Relaxed surfaces of MnRb3Sn4Rh2O14 (P-1)

Miller indices refer to the conventional cell with roughly a = 5.5 Å, b = 11.2 Å, c = 7.6 Å, alpha = 117.0°, beta = 103.9°, gamma = 75.9°. A slab's termination, or an adsorbate's site, needn't be the most stable one. Unless it was free, the lattice is the bulk crystal's, which may come from another functional.

A (01-1) slab (4 Mn, 56 O, 12 Rb, 8 Rh and 16 Sn atoms, net moment 16 μB), relaxed in r2SCAN:
96
Lattice="10.4538 0 0 1.1655 10.8536 0 0 0 29.956" pbc="T T F"
Rb 4.593 4.923 7.402
O 0.432 1.545 7.472
O 2.149 4.273 8.253
O 2.822 9.666 8.285
Mn 1.244 10.786 8.296
Sn 1.486 2.507 8.874
O 10.736 9.296 8.884
O 3.178 1.392 9.183
O 3.613 6.864 9.176
Sn 1.845 8.051 9.226
O 1.08 6.338 9.888
O 0.59 0.88 9.986
Rh 2.761 5.162 9.969
Rh 3.477 10.573 10.011
O 4.562 4.068 10.112
O 5.212 9.478 10.151
Rb 8.853 7.512 10.281
Rb 8.269 1.73 10.533
O 1.998 3.422 10.75
Sn 3.789 2.312 10.946
Sn 4.415 7.726 10.932
O 2.676 8.894 10.906
O 6.179 6.623 11.128
O 5.583 1.228 11.184
O 2.972 0.57 11.77
O 3.528 6.016 11.756
Sn 5.287 4.888 11.903
Sn 5.898 10.31 11.93
O 7.028 3.751 12.153
O 7.647 9.198 12.153
Rb 0.782 5.269 12.56
O 4.451 3.155 12.74
O 5.079 8.554 12.744
Rb 1.508 10.755 12.701
Rh 6.818 7.464 12.944
Rh 6.194 2.052 12.984
O 8.563 6.39 13.223
O 7.947 0.996 13.264
O 5.341 0.321 13.728
O 5.93 5.759 13.691
Sn 7.677 4.64 13.958
Sn 8.271 10.065 13.959
O 9.463 3.648 14.128
O 10.074 9.104 14.113
O 6.853 2.87 14.744
O 7.482 8.262 14.695
Rb 3.677 7.137 14.811
Mn 9.106 7.222 14.947
Mn 8.476 1.817 15.009
Rb 3.451 1.902 15.145
O 10.729 6.17 15.212
O 10.1 0.777 15.261
O 8.119 5.392 15.828
O 8.673 10.789 15.843
Sn 9.905 4.4 15.998
Sn 10.476 9.828 15.997
O 1.787 8.718 16.228
O 1.198 3.28 16.265
O 9.019 2.649 16.733
O 9.635 8.044 16.692
Rh 0.31 1.575 17.012
Rh 0.934 6.988 16.972
O 2.049 0.486 17.212
O 2.677 5.885 17.216
Rb 6.786 9.138 17.255
Rb 6.346 3.77 17.396
O 10.554 5.289 17.803
O 11.101 10.695 17.803
Sn 2.396 9.583 18.026
Sn 1.841 4.151 18.053
O 3.6 3.023 18.2
O 4.156 8.469 18.186
O 0.949 2.416 18.828
O 1.546 7.811 18.772
O 4.452 0.145 19.05
Sn 2.713 1.314 19.024
Sn 3.339 6.728 19.01
O 5.13 5.617 19.206
Rb 9.313 7.309 19.423
Rb 8.73 1.528 19.675
O 2.566 4.972 19.844
O 3.082 10.415 19.805
Rh 4.817 9.32 19.945
Rh 4.368 3.877 19.986
O 6.538 8.159 19.97
O 6.048 2.702 20.068
Sn 5.283 0.989 20.73
O 3.515 2.176 20.78
O 3.95 7.647 20.773
Sn 5.642 6.532 21.082
O 8.012 10.597 21.072
O 4.979 4.767 21.703
Mn 7.049 9.107 21.66
O 5.472 10.227 21.671
O 6.696 7.494 22.484
Rb 2.536 4.117 22.554

A (101) slab (3 Mn, 42 O, 9 Rb, 6 Rh and 12 Sn atoms, net moment 13 μB), relaxed in r2SCAN with the first 26 atoms held:
72
Lattice="10.178 0 0 -4.9913 9.9993 0 0 0 27.6867" pbc="T T F"
O 2.874 6.494 11.868
O 5.514 7.298 11.902
Sn 4.633 5.428 12.161
Rb -1.971 8.167 12.254
O 3.752 3.539 12.385
O 6.378 4.334 12.489
Rh 5.516 2.456 12.72
O 4.712 0.574 12.967
O 7.211 1.355 13.031
Mn 1.409 9.589 13.278
O 0.597 7.824 13.525
O 3.096 8.605 13.59
Rh 2.292 6.723 13.836
O 1.43 4.845 14.068
O 4.056 5.64 14.171
Rb -0.398 1.012 14.303
Sn 3.176 3.751 14.395
O 2.294 1.88 14.655
O 4.934 2.685 14.689
Sn 4.064 0.794 14.95
O -1.78 8.93 15.012
Rb 7.104 4.384 15.237
Sn -0.034 7.974 15.524
O 0.819 9.838 15.462
O -0.904 6.084 15.785
O 1.736 6.888 15.819
O -3.295 7.017 8.022
Rb 2.276 8.69 8.213
Sn -1.846 5.737 8.366
O 7.525 3.855 8.517
O -0.115 4.762 8.494
Rh -0.843 2.881 8.923
O 8.613 0.991 9.131
O 0.812 1.825 9.322
O 4.498 8.325 9.637
Mn 0.176 0.119 9.661
Rh 6.18 7.219 9.93
O -3.301 9.137 9.918
O 5.229 5.313 10.147
Rb 3.377 1.442 10.252
O -2.318 6.037 10.355
Sn 6.878 4.157 10.471
O 6.054 2.268 10.746
O -1.483 3.109 10.773
Sn 7.816 1.193 11.031
O 2.025 9.314 11.038
Rb 0.886 4.608 11.21
O 9.597 0.268 11.58
Sn 3.762 8.365 11.605
Sn 0.842 5.027 16.084
Rb 4.564 7.676 16.09
O -0.045 3.122 16.208
O 2.587 3.915 16.415
Rh 1.707 2.049 16.599
O 0.926 0.149 16.807
O 3.411 0.968 16.951
Mn -2.368 9.179 17.196
O -3.175 7.45 17.509
O -0.705 8.226 17.489
Rh -1.491 6.327 17.835
O 7.86 4.509 17.934
O 0.233 5.205 18.086
Sn -0.733 3.329 18.159
Rb 1.741 9.335 18.428
O 1.067 2.3 18.554
Sn 0.181 0.382 18.717
O 8.688 1.538 18.7
Rb 3.735 3.041 18.888
O 4.514 8.587 18.866
O -3.169 9.539 19.508
O -1.817 6.677 19.624
Sn 6.35 7.577 19.561

A (13-3) slab (5 Mn, 70 O, 15 Rb, 10 Rh and 20 Sn atoms, net moment 20 μB), relaxed in r2SCAN with the first 44 atoms held:
120
Lattice="10.4538 0 0 -3.7024 16.0901 0 0 0 27.508" pbc="T T F"
O 5.115 15.044 11.639
Sn 5.917 13.104 11.729
O 6.775 11.194 11.856
O 4.164 11.987 12.004
Rb 7.727 4.205 12.086
O 5.853 8.218 12.104
Rh 5.033 10.114 12.076
O 4.986 5.192 12.447
Sn 4.116 7.104 12.395
O 3.281 9.029 12.355
Sn 3.219 4.104 12.742
O 2.348 6.017 12.691
O 4.053 2.179 12.783
O 1.481 2.99 13.033
Rh 2.301 1.094 13.062
Rb -0.393 7.004 13.052
O -0.532 15.312 13.134
O 0.559 0.015 13.281
Sn -2.286 14.195 13.409
O -1.484 12.254 13.499
O 6.367 13.268 13.728
O 8.301 9.149 13.78
Rb 2.107 11.208 13.754
Mn 7.334 11.208 13.754
O 5.698 10.162 14.009
Sn 6.5 8.222 14.099
O 7.358 6.312 14.227
Rh 5.616 5.232 14.446
O 4.747 7.105 14.374
O 6.436 3.336 14.475
Rb 4.607 15.413 14.456
O 3.864 4.148 14.725
O 5.569 0.31 14.817
Sn 4.698 2.223 14.766
O 2.931 1.135 15.061
Sn 0.099 15.312 15.113
O 0.934 13.387 15.153
Rb 0.19 2.122 15.422
Rh -0.819 12.303 15.432
O -1.638 14.199 15.404
O 0.05 10.43 15.504
O -2.561 11.223 15.652
Sn -1.703 9.313 15.779
O -0.901 7.372 15.869
O 2.541 12.019 8.142
O 0.615 15.401 8.085
Rb 3.604 4.912 8.344
O 1.887 8.886 8.425
Rh 0.941 10.729 8.545
Sn 1.413 13.742 8.457
Rb -2.136 14.604 8.612
O -0.668 9.586 8.721
O -0.068 12.444 8.659
O 1.025 5.88 8.792
O -1.488 6.593 8.913
Sn 0.136 7.759 8.879
O 0.184 3.078 9.067
Mn -0.689 4.878 9.064
O 8.172 3.87 9.167
O 9.843 0.106 9.545
O 7.307 0.753 9.456
Sn 8.863 2.014 9.47
Rb 6.977 8.685 9.523
O 5.251 13.17 9.751
Rh 4.445 15.125 9.789
Sn 3.545 12.027 9.988
O 4.398 10.096 10.08
O 2.683 13.96 10.067
Sn 2.676 8.934 10.337
O 1.749 10.84 10.338
O 3.509 7.031 10.389
Rb 4.787 0.387 10.739
Rh 1.723 5.955 10.744
O 2.592 4.09 10.752
O 0.914 7.854 10.784
Rb -1.044 11.351 10.978
O 1.603 1.084 11.114
Sn 0.801 3.029 11.069
O 0.025 4.932 11.138
Mn -0.013 0.072 11.412
O 9.454 2.088 11.419
O -2.734 14.025 11.402
O 8.917 4.239 16.089
Mn 7.93 6.255 16.096
O 6.948 8.392 16.106
O 7.892 1.394 16.37
Sn 7.116 3.298 16.439
O 6.314 5.242 16.394
Rb 5.258 11.066 16.53
O 3.3 14.563 16.724
Rh 6.194 0.372 16.764
O 5.325 2.237 16.756
Rb 3.13 5.94 16.769
O 0.705 15.386 17.119
O 2.466 11.576 17.171
Sn 1.539 13.483 17.171
O 1.531 8.456 17.441
O -0.183 12.32 17.428
Sn 0.67 10.389 17.52
Rh -0.231 7.292 17.719
O -1.036 9.247 17.757
Sn -0.946 4.313 18.038
O 8.528 6.221 17.963
Rb -2.763 13.731 17.985
O 0.61 5.573 18.052
O -0.255 2.457 18.341
Mn 8.606 1.449 18.444
O 7.733 3.249 18.441
Sn 4.078 14.658 18.629
O 5.702 15.823 18.595
O 6.892 0.446 18.717
O 4.283 9.973 18.849
O 4.882 12.831 18.787
Rb 6.35 7.813 18.896
Rh 3.274 11.688 18.963
Sn 2.801 8.674 19.051
O 2.328 13.531 19.083
Rb 4.313 1.415 19.164
O 3.6 7.016 19.423
O 1.674 10.398 19.366

A (12-1) slab (3 Mn, 42 O, 9 Rb, 6 Rh and 12 Sn atoms, net moment 12 μB), relaxed in r2SCAN with the first 24 atoms held:
72
Lattice="8.3028 0 0 0.6497 11.2457 0 0 0 28.1063" pbc="T T F"
Mn 0 0 12.227
O 8.151 1.953 12.234
O 0.801 9.293 12.22
O 5.535 2.41 12.848
Sn 5.383 4.489 12.838
O 5.263 6.582 12.848
O 2.632 6.948 13.46
Sn 2.473 9.039 13.468
O 2.499 11.088 13.542
O 7.379 0.15 13.97
Rh 7.214 2.204 14.034
O 7.082 4.279 14.052
Rb 7.059 8.531 14.11
Rb 1.597 4.496 14.362
Rb 4.438 0.46 14.615
O 4.415 4.712 14.672
Rh 4.283 6.788 14.69
O 4.118 8.841 14.754
O 1.344 9.149 15.182
O 0.563 2.043 15.265
Sn 1.37 11.198 15.257
O 6.234 2.41 15.876
Sn 6.114 4.502 15.886
O 5.962 6.581 15.876
O 6.076 0.498 7.888
O 5.878 4.136 8.14
Mn 6.045 2.351 8.175
O 3.103 4.79 8.541
O 2.723 8.722 8.633
Sn 2.968 6.763 8.677
O 8.354 9.142 9.229
Sn 8.073 11.097 9.233
O 7.621 2.03 9.291
Rb 7.441 6.502 9.429
Rb 4.494 10.679 9.633
Rh 4.73 4.489 9.73
O 4.799 2.429 9.751
O 4.669 6.565 9.827
Rb 1.887 2.791 10.24
O 1.864 6.922 10.431
Rh 1.696 8.989 10.378
O 1.514 11.05 10.433
O 6.398 0.146 10.974
Sn 6.455 2.181 11.022
O 6.344 4.269 11.012
O 3.696 4.689 11.589
Sn 3.594 6.769 11.634
O 3.414 8.823 11.603
Mn 3.154 8.962 16.439
O 3.044 10.924 16.502
O 3.448 7.068 16.575
O 8.061 0.128 17.108
Sn 7.91 2.177 17.102
O 7.821 4.285 17.147
O 5.218 4.716 17.751
Sn 5.211 6.839 17.828
O 5.224 8.919 17.816
O 2.214 9.132 18.184
O 1.317 2.006 18.324
Rb 4.169 1.991 18.275
Rh 2.069 11.2 18.33
Rb 1.532 6.075 18.562
O 6.947 6.488 18.816
O 6.886 2.417 18.894
Rh 6.943 4.498 18.899
Rb 7.776 9.293 18.932
Sn 3.908 9.111 19.313
O 4.05 7.178 19.581
O 3.7 11.024 19.576
O 0.342 0.137 19.989
Sn 0.248 2.156 20.142
O 8.42 4.218 20.145

A (13-1) slab (4 Mn, 56 O, 12 Rb, 8 Rh and 16 Sn atoms, net moment 14.4 μB), relaxed in r2SCAN with the first 41 atoms held:
96
Lattice="8.3028 0 0 -1.8948 14.1591 0 0 0 30.1822" pbc="T T F"
O 1.87 7.192 12.298
O -0.151 1.86 12.533
Sn -0.071 11.681 12.454
O 3.689 4.634 12.751
Rh 1.739 9.166 12.941
Rb 4.514 11.003 12.913
O -0.045 13.613 13.144
O 5.535 2.111 13.256
Sn 3.569 6.626 13.392
O 1.574 11.104 13.621
O 5.484 13.777 13.644
Sn 5.383 4.096 13.873
O 3.418 8.611 14.01
O -1.2 11.269 14.122
Rh 7.214 1.556 14.324
Rb 2.543 13.878 14.352
O 5.263 6.088 14.514
O 0.801 8.862 14.733
Sn -1.174 13.2 14.811
O 7.082 3.53 14.968
O 2.632 6.253 15.208
Rb 1.597 3.642 15.328
Mn 0.65 10.722 15.328
O 0.563 1.032 15.449
O 4.415 3.755 15.689
Sn 2.473 8.244 15.846
O 0.498 12.582 15.924
O 6.234 1.197 16.143
Rh 4.283 5.729 16.333
Rb 7.059 7.566 16.305
O 2.499 10.176 16.535
O 6.185 12.833 16.647
Sn 6.114 3.189 16.784
O 4.118 7.667 17.013
O -0.274 10.34 17.036
Sn 7.928 0.659 17.265
O 5.962 5.174 17.401
O 1.344 7.832 17.513
Rb 5.088 10.441 17.743
Rh -0.439 12.278 17.716
O 7.808 2.651 17.906
O 6.061 1.756 7.982
O 6.125 13.209 8.336
Mn 5.975 3.435 8.78
O -0.462 10.824 8.842
Sn 7.51 0.822 9.03
O 5.787 5.147 9.299
O 1.27 8.147 9.313
Rb 3.941 0.239 9.452
Rh -0.775 12.602 9.583
O 7.608 2.858 9.743
O 3.037 5.563 9.931
Sn 0.952 10.017 10.003
O 0.916 0.435 10.265
O 4.78 3.012 10.32
Sn 2.762 7.47 10.473
O 0.921 12.05 10.676
O 6.471 0.511 10.774
Rb 1.862 3.232 10.917
Rh 4.663 5.009 10.902
Rb -0.93 6.958 10.986
O 2.706 9.505 11.119
O 6.607 12.35 11.31
Sn 6.462 2.451 11.447
O 4.553 6.964 11.54
O 0.057 9.677 11.838
Mn 0.036 0.032 11.933
O 6.329 4.437 12.059
O 3.423 5.423 18.182
Sn 1.358 9.78 18.179
O 1.386 0.124 18.3
Rb 4.232 0.186 18.287
O 5.221 2.803 18.609
Mn 3.262 7.256 18.722
O 1.278 11.81 18.767
O 7.017 0.268 19.089
Sn 5.141 4.8 19.35
O 3.026 9.187 19.313
O -1.372 11.96 19.598
Rh 6.951 2.299 19.654
Rb 1.555 3.892 19.949
O 5.149 6.818 19.931
Rb -0.394 6.851 19.926
O 0.415 9.501 20.016
O 6.931 4.219 20.125
Sn -1.364 14.019 20.155
O 2.355 6.955 20.413
Sn 0.471 11.523 20.626
O 0.157 1.699 20.792
O 3.987 4.561 21.002
Rh 2.155 8.923 21.056
O 0.065 13.329 21.386
Sn 4.026 6.506 21.63
O 1.955 10.803 21.728
Rb 4.636 10.924 21.91
O 3.636 8.462 22.217

A (120) slab (3 Mn, 42 O, 9 Rb, 6 Rh and 12 Sn atoms, net moment 12 μB), relaxed in r2SCAN with the first 30 atoms held:
72
Lattice="7.5149 0 0 -2.4909 13.3728 0 0 0 29.5444" pbc="T T F"
O 5.862 0.347 12.392
Sn 5.055 10.479 12.528
O -0.708 7.143 12.557
Rh 6.315 2.253 13.033
O 4.56 5.637 13.032
O -1.868 12.298 13.268
O 3.248 10.881 13.423
O -0.689 4.169 13.66
Rh 5.071 7.553 13.659
O 4.579 2.664 14.134
Sn 3.841 12.7 14.163
O 5.524 9.459 14.3
O 6.833 1.269 14.774
Sn 5.109 4.591 14.766
O 3.405 7.991 14.761
Rb 0.536 7.986 15.078
Rb 1.359 3.12 15.329
Mn 3.871 9.806 15.329
O 2.12 13.091 15.297
O 5.622 6.521 15.361
Rb -0.309 11.626 15.58
Sn 5.124 1.649 15.893
O 3.4 4.97 15.885
O 4.337 11.622 15.898
O 2.218 10.153 16.359
O 5.654 3.576 16.524
Sn 3.902 6.913 16.495
O 3.407 2.071 16.999
Rh 2.671 12.059 17
O 4.494 8.731 17.235
O -1.628 12.06 7.979
Sn 0.904 0.499 8.673
O 1.559 2.35 8.997
O -1.587 9.262 9.093
O 6.708 1.165 9.478
Rh -1.324 11.069 9.732
Sn 0.015 2.872 10.269
O 5.559 6.261 10.272
O -0.862 13.056 10.418
Sn -1.461 8.12 10.74
O 0.515 4.7 10.829
O 4.604 11.581 10.795
Rb 2.714 6.397 11.05
Rb 1.728 11.507 11.102
O 5.769 3.278 11.322
Rb 3.409 1.877 11.438
O -0.763 10.047 11.419
Mn 0.045 -0.001 11.48
Sn 6.315 5.233 11.868
O 4.454 8.571 11.939
O 0.516 1.798 11.96
O 2.068 7.35 17.327
O 5.756 0.579 17.601
Rh 3.863 3.975 17.652
Sn 2.676 9.136 18.084
O 0.95 12.523 18.155
O 4.309 5.893 18.277
O 2.138 4.47 18.578
O 3.238 11.062 18.742
Rb -2.043 12.677 18.7
Sn 4.153 1.108 18.81
Rb -0.564 4.329 19.13
O 0.899 9.598 19.139
Mn 2.523 6.146 19.155
O 4.453 2.978 19.298
Rb 5.956 7.867 19.501
O 3.082 8.026 19.808
Sn 1.623 11.524 19.941
O 1.042 6.602 20.213
O 4.431 0.038 20.493
Rh 1.408 8.507 20.685
O 1.589 10.292 21.498

A (13-3) slab (5 Mn, 70 O, 15 Rb, 10 Rh and 20 Sn atoms, net moment 20 μB), relaxed in r2SCAN with the first 45 atoms held:
120
Lattice="10.4538 0 0 -3.7024 16.0901 0 0 0 27.981" pbc="T T F"
O 2.931 1.135 11.883
Sn 0.099 15.312 11.934
O 0.934 13.387 11.975
Rb 0.19 2.122 12.243
O -1.638 14.199 12.225
O 0.05 10.43 12.325
Rh -0.819 12.303 12.254
O -2.561 11.223 12.473
Sn -1.703 9.313 12.601
O -0.901 7.372 12.691
Rb 2.69 6.327 12.946
Mn 7.917 6.327 12.946
O 6.95 8.386 12.92
O 8.884 4.267 12.972
O 6.281 5.281 13.201
Sn 7.083 3.34 13.291
O 7.941 1.43 13.418
Rh 6.199 0.351 13.638
O 5.33 2.223 13.566
Rb 5.19 10.531 13.648
O 3.316 14.545 13.667
O 0.744 15.356 13.917
O 2.449 11.518 14.009
Sn 1.579 13.431 13.958
O 1.516 8.506 14.345
Sn 0.682 10.431 14.304
O -0.189 12.343 14.253
Rh -0.236 7.421 14.624
O -1.056 9.317 14.595
Rb -2.93 13.33 14.614
O 0.633 5.548 14.696
O 8.476 6.341 14.844
Sn 9.334 4.431 14.971
O -0.318 2.491 15.061
Rb 3.273 1.445 15.316
Mn 8.5 1.445 15.316
O 7.532 3.504 15.29
O 5.765 15.476 15.342
O 6.864 0.399 15.571
Sn 3.963 14.549 15.661
O 4.821 12.639 15.789
O 2.21 13.432 15.937
Rb 5.773 5.649 16.018
O 3.899 9.663 16.037
Rh 3.079 11.559 16.008
Rb 4.113 0.015 7.566
O 1.565 0.844 7.975
O -2.807 14.047 8.236
Mn -3.535 15.838 8.231
O 5.221 15.011 8.271
O 6.693 11.222 8.742
O 4.153 11.907 8.683
Sn 5.761 13.099 8.665
O 5.766 8.188 8.977
Rh 4.975 10.118 8.985
Rb 7.693 4.396 9.086
O 3.238 9.013 9.185
O 4.843 5.221 9.316
Sn 3.989 7.178 9.414
O 3.989 2.223 9.57
O 2.302 6.042 9.567
Sn 3.047 4.147 9.742
Rh 2.238 1.126 9.875
O 1.444 3 9.862
Rb 0.282 7.932 9.985
O -0.563 15.312 9.958
O 0.548 0.01 10.237
Rb 1.872 11.429 10.152
O -1.491 12.262 10.321
Sn -2.301 14.181 10.27
O 8.31 9.138 10.603
Mn 7.352 11.2 10.553
O 6.336 13.284 10.608
O 5.689 10.128 10.821
Sn 6.52 8.192 10.912
O 7.334 6.285 11.049
Rb 4.569 15.425 11.242
O 6.419 3.34 11.281
Rh 5.574 5.232 11.304
O 4.742 7.115 11.32
O 5.572 0.31 11.65
Sn 4.686 2.203 11.567
O 3.849 4.133 11.644
O 1.316 10.497 16.294
O 3.02 6.616 16.406
Sn 2.161 8.589 16.373
O 2.1 3.634 16.583
O 0.386 7.471 16.599
Sn 1.221 5.563 16.707
O 1.225 0.657 16.932
Rb 8.049 8.403 16.903
Rh 0.381 2.537 16.952
O -0.488 4.418 16.98
O 9.072 1.492 17.221
Sn 6.193 15.687 17.339
O 7.024 13.76 17.455
O 6.447 10.592 17.662
Mn 5.3 12.698 17.682
O 4.402 14.73 17.654
O 5.342 7.653 17.895
O 3.8 11.531 17.94
Sn 4.66 9.553 18.066
Rh 3.679 6.615 18.265
O 2.847 8.5 18.31
Rb 0.476 12.358 18.277
Rb 2.066 16.058 18.292
O 4.504 4.782 18.406
Sn 2.898 3.625 18.484
O 1.946 5.5 18.639
O 3.668 1.742 18.662
Sn 1.987 0.616 18.835
O 1.123 2.546 18.94
O -0.998 14.867 19.13
Rb 8.886 3.427 19.307
Rh -2.752 13.838 19.302
O -3.512 15.727 19.28
O 5.9 12.837 19.517
Sn 6.784 11.022 19.602
O -1.963 11.99 19.683
O 5.37 9.773 20.046

A (101) slab (3 Mn, 42 O, 9 Rb, 6 Rh and 12 Sn atoms, net moment 10 μB), relaxed in r2SCAN with the first 27 atoms held:
72
Lattice="10.178 0 0 -4.9913 9.9993 0 0 0 27.3932" pbc="T T F"
O 2.874 6.494 11.574
O 5.514 7.298 11.608
Sn 4.633 5.428 11.868
Rb -1.971 8.167 11.96
O 3.752 3.539 12.092
O 6.378 4.334 12.195
Rh 5.516 2.456 12.427
O 4.712 0.574 12.673
O 7.211 1.355 12.738
Mn 1.409 9.589 12.985
O 0.597 7.824 13.232
O 3.096 8.605 13.296
Rh 2.292 6.723 13.543
O 1.43 4.845 13.774
O 4.056 5.64 13.878
Rb -0.398 1.012 14.009
Sn 3.176 3.751 14.102
O 2.294 1.88 14.362
O 4.934 2.685 14.395
Sn 4.064 0.794 14.656
O -1.78 8.93 14.719
Rb 7.104 4.384 14.944
Sn -0.034 7.974 15.231
O 0.819 9.838 15.168
O -0.904 6.084 15.492
O 1.736 6.888 15.526
Sn 0.855 5.017 15.785
Sn -1.578 5.804 7.972
Rb 2.096 8.676 8.007
O 7.647 3.934 8.244
O 0.035 4.661 8.421
Rh -0.781 2.881 8.696
O 8.577 0.979 8.839
O 0.827 1.792 9.087
Mn 0.122 0.113 9.327
O 4.409 8.309 9.365
O -3.334 9.088 9.498
Rh 6.096 7.254 9.702
Rb 3.408 1.412 9.94
O 5.214 5.331 9.873
O -2.342 6.102 9.972
Sn 6.933 4.223 10.146
O 6.064 2.316 10.447
O -1.469 3.102 10.528
Sn 7.802 1.215 10.737
O 1.964 9.338 10.78
Rb 0.979 4.473 10.973
O 9.564 0.253 11.305
Sn 3.706 8.383 11.311
O 0 3.112 15.914
Rb 4.401 7.699 15.864
O 2.599 3.922 16.127
Rh 1.745 2.046 16.317
O 0.927 0.152 16.434
O 3.407 0.899 16.652
Mn -2.403 9.148 16.86
O -3.187 7.378 17.003
O -0.752 8.218 17.174
O 7.906 4.494 17.546
Rh -1.503 6.305 17.493
Sn -0.708 3.311 17.85
O 0.252 5.2 17.81
Rb 6.107 0.256 18.083
O 8.707 1.52 18.315
O 1.094 2.28 18.286
Sn 0.222 0.378 18.366
O 4.569 8.632 18.652
O -3.026 9.362 18.809
Rb 3.063 4.554 19.006
Sn 6.247 7.403 18.993
O -1.973 6.68 19.263
O 5.223 5.91 19.515

A (2-11) slab (5 Mn, 70 O, 15 Rb, 10 Rh and 20 Sn atoms, net moment 20 μB), relaxed in r2SCAN with the first 44 atoms held:
120
Lattice="10.4538 0 0 -3.3255 16.7117 0 0 0 28.1594" pbc="T T F"
O 0.024 1.053 12.038
O -1.756 12.488 12.038
Rb 8.892 6.067 12.104
Sn 4.384 6.73 12.125
O 3.753 4.766 12.362
Sn 8.248 10.522 12.439
O 2.142 16.275 12.514
O 7.601 8.542 12.681
O 9.4 3.313 12.806
Rh 1.512 14.295 12.793
Rh 8.736 1.4 13.084
O 0.847 12.381 13.072
O 2.647 7.152 13.196
Sn 1.999 5.172 13.438
O 4.78 16.131 13.363
O 6.495 10.929 13.515
O 1.55 3.207 13.839
Sn 5.864 8.964 13.752
Rb 1.356 9.627 13.774
O -0.23 14.641 13.839
O 5.219 7 14.032
O 6.983 1.806 14.128
Mn -0.789 12.759 14.08
Rb 4.438 12.759 14.08
O 0.198 5.6 14.32
O -1.347 10.876 14.32
Rb -2.933 15.89 14.386
Sn 3.013 16.554 14.407
O 2.382 14.589 14.644
Sn -0.251 3.634 14.721
O 4.096 9.387 14.797
O 9.555 1.654 14.963
Rh 3.466 7.406 15.075
O -2.425 13.137 15.088
O 2.802 5.493 15.354
Rh 7.364 11.223 15.366
O 4.601 0.264 15.478
O 6.734 9.243 15.645
Sn 0.628 14.995 15.72
O 8.449 4.04 15.798
Sn 7.818 2.076 16.034
Rb 3.31 2.739 16.056
O 1.724 7.753 16.121
O 0.179 13.03 16.121
O 1.837 12.964 8.006
Rh 0.963 11.27 8.484
O 1.97 4.236 8.649
O 0.234 9.418 8.56
O 0.901 0.499 9.037
Sn 1.248 2.461 9
Rb 0.512 6.675 8.99
O 5.922 7.852 8.96
Sn 5.272 6.026 9.306
O -0.773 11.586 9.334
O 4.619 4.172 9.472
Rb 3.706 9.534 9.587
Mn -1.283 9.632 9.621
O 2.911 15.651 9.634
O 9.828 2.629 9.659
Rb 7.226 13.156 9.74
Sn 2.284 13.788 9.766
O 8.63 7.901 9.907
Sn 9.637 0.67 10.211
O 3.447 6.479 10.239
O 1.854 11.656 10.181
O 5.75 15.501 10.433
Rh 2.875 4.498 10.474
O 7.473 10.153 10.515
O 2.205 2.571 10.811
Rh 6.834 8.225 10.775
O 0.602 14.025 10.925
O 6.183 6.255 11.146
O 7.868 1.106 11.235
Sn 0.058 12.035 11.209
Sn 3.919 15.831 11.389
Rb -0.471 16.548 11.378
O 1.12 4.777 11.567
O -0.376 10.081 11.625
Rb 5.825 2.909 11.708
O 3.252 13.87 11.688
O 5.022 8.666 11.83
Mn 0.603 2.927 11.897
O 7.18 0.14 16.33
Mn 1.145 5.879 16.262
Rb 6.377 5.897 16.452
O 5.625 11.647 16.471
O -1.201 15.437 16.534
O 0.628 4.029 16.592
Rb -1.106 8.969 16.782
Sn 4.958 9.686 16.77
O 4.334 7.7 16.925
O 6.02 2.551 17.013
Sn -1.635 13.482 16.95
O -2.18 11.493 17.234
O -0.457 6.236 17.348
Rh 5.368 0.581 17.384
O 1.403 15.364 17.645
Rh 9.327 4.308 17.685
O 3.127 10.017 17.727
O 8.755 2.327 17.921
Sn 2.565 8.136 17.948
O 7.023 13.861 17.978
O 3.572 0.905 18.253
Sn 6.592 11.73 18.393
Rb 1.65 12.361 18.42
O 2.375 6.177 18.5
O 5.965 9.867 18.525
Mn -0.294 15.886 18.538
Rb 5.17 15.983 18.572
O 7.583 4.634 18.687
O -0.804 13.932 18.825
Sn 6.93 2.78 18.854
O 0.848 8.307 19.122
O 6.28 0.954 19.199
Rb 1.236 2.131 19.17
Sn 0.501 6.345 19.16
O -0.222 4.57 19.51
O -1.811 16.1 19.599
Rh -2.54 14.248 19.675
O 7.039 12.553 20.153

A (100) slab (2 Mn, 28 O, 6 Rb, 4 Rh and 8 Sn atoms, net moment 8 μB), relaxed in r2SCAN with the first 19 atoms held:
48
Lattice="7.5149 0 0 2.7183 10.0942 0 0 0 26.3954" pbc="T T F"
Sn 2.749 9.222 11.309
O 5.739 0.08 11.546
O 5.673 5.297 11.713
Sn 3.956 6.428 12.065
Rb 2.182 2.236 12.294
O 6.828 2.483 12.494
O 2.247 7.541 12.458
Rh 5.162 3.62 12.831
O 3.426 4.74 13.189
O 3.219 9.984 13.206
Mn 6.362 0.914 13.57
Rb 7.721 5.961 13.57
O 4.709 1.938 13.933
O 4.501 7.182 13.95
Rh 2.766 8.302 14.308
O 8.615 9.439 14.645
O 5.68 4.381 14.681
Rb 5.745 9.686 14.845
Sn 3.971 5.495 15.074
O 4.25 9.005 7.982
Mn 2.785 9.953 8.502
O 6.086 0.892 8.663
Rb 8.483 5.71 8.73
O 5.611 6.267 8.691
Rh 3.979 7.367 9.081
Rb 6.684 9.286 9.36
O 9.721 8.378 9.453
O 6.919 3.577 9.552
Sn 5.275 4.651 9.844
O 3.446 5.672 10.156
O 0.695 0.779 10.289
Sn 6.363 1.821 10.47
O 4.63 2.934 10.908
O 4.47 8.058 10.869
O 2.231 6.61 15.417
O 7.068 1.701 15.795
Sn 5.266 2.69 15.928
O 3.295 8.991 16.161
O 3.523 3.923 16.37
Sn 9.02 10.068 16.555
O 4.586 0.97 16.745
O 4.564 6.38 16.895
Sn 2.69 7.354 17.326
O 5.782 3.606 17.676
Rb 1.001 3.562 17.775
O 8.817 8.645 17.926
Rh 4.3 4.789 17.956
O 2.664 5.814 18.545
